Relaxed structures: F-43m ZnTe(110) on C2/m AlNbO4(110)

3 cells of ZnTe(110) on 2 of AlNbO4(110), with [1-1-2] along [1-12]; the film is strained by +2.5% and −2.6% in the plane and −0.2% along its normal. The learned potential PET-MAD placed the film on the substrate, for up to three pairs of terminations. DFT then relaxed up to 6 Å on each side of the interface, with the rest of the substrate held and the rest of the film rigid, and the same atoms of each slab alone.

The interface (24 Al, 24 Nb, 96 O, 27 Te and 27 Zn atoms), relaxed in r2SCAN+rVV10:
198
Lattice="-4.4462 6.1866 0 -8.2298 -6.1866 0 0 0 53.76" pbc="T T F"
O -10.573 -0.026 7.14
O -4.235 -0.026 7.14
O -8.838 2.087 7.495
O -2.5 2.087 7.495
O -8.675 -1.704 7.612
O -2.337 -1.704 7.612
Al -8.878 0.165 7.784
Al -2.54 0.165 7.784
O -7.07 0.463 7.898
O -0.732 0.463 7.898
Nb -8.951 -3.448 8.062
Nb -7.06 2.739 8.062
O -7.184 -4.009 8.511
O -5.292 2.178 8.511
Nb -11.686 -0.088 8.593
Nb -5.348 -0.088 8.593
O -5.53 -1.879 8.848
O -3.638 4.307 8.848
Al -5.476 -3.663 9.083
Al -3.585 2.523 9.083
O -9.678 0.585 9.381
O -3.34 0.585 9.381
O -9.759 -3.369 9.71
O -7.867 2.817 9.71
O -11.825 0.338 10.642
O -5.487 0.338 10.642
O -5.599 -3.661 10.988
O -3.707 2.526 10.988
Al -9.973 0.57 11.239
Al -3.635 0.57 11.239
O -9.787 -1.235 11.493
O -3.448 -1.235 11.493
Nb -9.929 -3.009 11.629
Nb -8.037 3.178 11.629
O -8.211 0.881 11.771
O -1.873 0.881 11.771
O -8.25 -3.587 12.15
O -6.358 2.6 12.15
Nb -8.409 -5.885 12.32
Nb -6.518 0.302 12.32
O -6.652 -1.481 12.447
O -4.761 4.705 12.447
Al -6.505 -3.295 12.666
Al -4.613 2.892 12.666
O -10.84 0.944 12.886
O -4.502 0.944 12.886
O -4.657 -3.073 13.221
O -2.765 3.113 13.221
O -8.463 -5.494 14.24
O -6.572 0.693 14.24
O -6.726 -3.325 14.575
O -4.834 2.862 14.575
Al -11.061 0.914 14.795
Al -4.723 0.914 14.795
O -10.914 -0.9 15.014
O -4.576 -0.9 15.014
Nb -4.711 -2.683 15.141
Nb -2.819 3.504 15.141
O -9.316 1.206 15.311
O -2.978 1.206 15.311
O -9.362 -3.247 15.721
O -7.47 2.94 15.721
Nb -7.63 0.642 15.89
Nb -1.292 0.642 15.89
O -7.765 -1.141 16.018
O -5.873 5.046 16.018
Al -7.617 -2.955 16.236
Al -5.725 3.232 16.236
O -7.506 -4.903 16.456
O -5.614 1.284 16.456
O -5.769 -2.733 16.791
O -3.877 3.453 16.791
O -7.684 1.033 17.81
O -1.346 1.033 17.81
O -7.838 -2.984 18.145
O -5.947 3.202 18.145
Al -7.727 -4.932 18.365
Al -5.835 1.254 18.365
O -12.026 -0.559 18.584
O -5.688 -0.559 18.584
Nb -5.823 -2.343 18.712
Nb -3.931 3.844 18.712
O -10.429 1.546 18.881
O -4.091 1.546 18.881
O -10.474 -2.907 19.291
O -4.136 -2.907 19.291
Nb -8.742 0.982 19.46
Nb -2.404 0.982 19.46
O -8.877 -0.801 19.588
O -2.539 -0.801 19.588
Al -8.729 -2.615 19.807
Al -6.838 3.572 19.807
O -8.618 -4.563 20.027
O -6.727 1.624 20.027
O -6.881 -2.393 20.361
O -4.989 3.794 20.361
O -8.796 1.373 21.38
O -2.458 1.373 21.38
O -8.951 -2.644 21.715
O -7.059 3.542 21.715
Al -8.84 -4.592 21.935
Al -6.948 1.595 21.935
O -6.8 -0.219 22.154
O -0.462 -0.219 22.154
Nb -6.935 -2.003 22.282
Nb -5.043 4.184 22.282
O -7.101 -4.297 22.415
O -5.216 1.897 22.427
O -5.242 -2.573 22.828
O -3.342 3.621 22.818
Nb -9.875 1.311 22.996
Nb -3.535 1.329 22.997
O -9.985 -0.471 23.129
O -3.659 -0.452 23.125
Al -9.821 -2.278 23.35
Al -3.478 -2.259 23.334
O -7.857 1.941 23.593
O -1.498 1.96 23.605
O -7.966 -2.054 23.979
O -6.063 4.168 23.982
O -10.033 1.683 24.903
O -3.646 1.784 24.878
O -10.087 -2.293 25.241
O -3.755 -2.289 25.163
Al -8.065 1.914 25.459
Al -1.734 1.935 25.495
O -7.958 0.115 25.751
O -1.667 0.144 25.768
Nb -8.12 -1.674 25.95
O -6.336 2.297 26.009
Nb -6.277 4.549 25.979
O -8.212 -3.923 26.096
O -4.83 -0.102 26.424
Nb -6.466 -4.517 26.619
Nb -4.636 1.687 26.553
O -6.456 -2.203 26.736
Al -4.657 -1.941 26.675
O -11.176 -0.119 26.68
O -4.599 4.029 26.716
Al -10.976 -1.937 26.788
O -9.039 2.389 26.98
O -2.816 2.396 27.069
O -9.228 -1.665 27.546
O -3.054 -1.633 27.516
Zn -8.262 -0.692 29.1
Te -5.785 0.709 29.205
Zn -3.404 -0.671 29.287
Te -1.425 0.96 29.281
Te -10.188 1.037 29.455
Zn -12.192 -0.402 30.14
Te -3.476 -2.253 31.404
Te -7.855 -2.112 31.36
Zn -5.928 2.19 31.371
Zn -9.775 -3.888 31.474
Zn -5.687 -3.589 31.542
Te -3.782 3.721 31.57
Zn -12.103 -0.753 33.605
Zn -7.919 -0.693 33.592
Zn -3.63 -0.745 33.568
Te -5.784 0.804 33.608
Te -1.538 0.822 33.636
Te -10.048 0.89 33.577
Zn -9.886 -3.816 35.741
Zn -5.66 -3.816 35.741
Te -7.792 -2.252 35.741
Te -3.567 -2.252 35.741
Zn -5.881 2.37 35.741
Te -3.788 3.934 35.741
Zn -12.109 -0.723 37.888
Zn -7.883 -0.723 37.888
Zn -3.658 -0.723 37.888
Te -10.015 0.841 37.888
Te -5.79 0.841 37.888
Te -1.565 0.841 37.888
Zn -9.886 -3.816 40.035
Zn -5.66 -3.816 40.035
Te -7.792 -2.252 40.035
Te -3.567 -2.252 40.035
Zn -5.881 2.37 40.035
Te -3.788 3.934 40.035
Zn -12.111 -0.712 42.15
Zn -7.886 -0.712 42.15
Zn -3.661 -0.712 42.15
Te -10.017 0.857 42.193
Te -5.791 0.857 42.193
Te -1.566 0.857 42.193
Te -7.793 -2.262 44.29
Te -3.568 -2.262 44.29
Te -3.789 3.925 44.29
Zn -9.886 -3.835 44.398
Zn -5.661 -3.835 44.398
Zn -5.882 2.352 44.398
Zn -12.131 -0.258 45.905
Zn -7.905 -0.258 45.905
Zn -3.68 -0.258 45.905
Te -10.023 0.995 46.647
Te -5.798 0.995 46.647
Te -1.572 0.995 46.647

The strained slab of F-43m ZnTe(110) alone (27 Te and 27 Zn atoms), relaxed in r2SCAN+rVV10:
54
Lattice="-4.4462 6.1866 0 -8.2298 -6.1866 0 0 0 30.72" pbc="T T F"
Te -10.032 1.002 6.6
Te -5.807 1.003 6.601
Te -1.58 1.002 6.604
Zn -12.141 -0.245 7.346
Zn -7.918 -0.246 7.344
Zn -3.692 -0.243 7.345
Zn -9.886 -3.824 8.849
Zn -5.662 -3.826 8.848
Zn -5.884 2.361 8.849
Te -3.573 -2.25 8.96
Te -7.796 -2.25 8.96
Te -3.794 3.935 8.961
Zn -12.11 -0.702 11.098
Zn -7.885 -0.702 11.098
Zn -3.659 -0.701 11.099
Te -10.017 0.867 11.055
Te -5.792 0.867 11.055
Te -1.566 0.868 11.054
Zn -9.885 -3.81 13.215
Zn -5.66 -3.81 13.215
Te -7.792 -2.245 13.215
Te -3.567 -2.245 13.215
Zn -5.881 2.377 13.215
Te -3.788 3.941 13.215
Zn -12.108 -0.716 15.361
Zn -7.883 -0.716 15.361
Zn -3.658 -0.716 15.361
Te -10.015 0.848 15.361
Te -5.79 0.848 15.361
Te -1.565 0.848 15.361
Zn -9.885 -3.81 17.508
Zn -5.66 -3.81 17.508
Te -7.792 -2.245 17.508
Te -3.567 -2.245 17.508
Zn -5.881 2.377 17.508
Te -3.788 3.941 17.508
Zn -12.111 -0.705 19.623
Zn -7.886 -0.705 19.623
Zn -3.66 -0.705 19.623
Te -10.016 0.864 19.666
Te -5.791 0.864 19.666
Te -1.566 0.864 19.666
Te -7.793 -2.255 21.763
Te -3.568 -2.255 21.763
Te -3.789 3.932 21.763
Zn -9.886 -3.828 21.872
Zn -5.661 -3.828 21.872
Zn -5.881 2.358 21.872
Zn -12.13 -0.251 23.378
Zn -7.905 -0.251 23.378
Zn -3.68 -0.251 23.378
Te -10.023 1.002 24.12
Te -5.797 1.002 24.12
Te -1.572 1.002 24.12
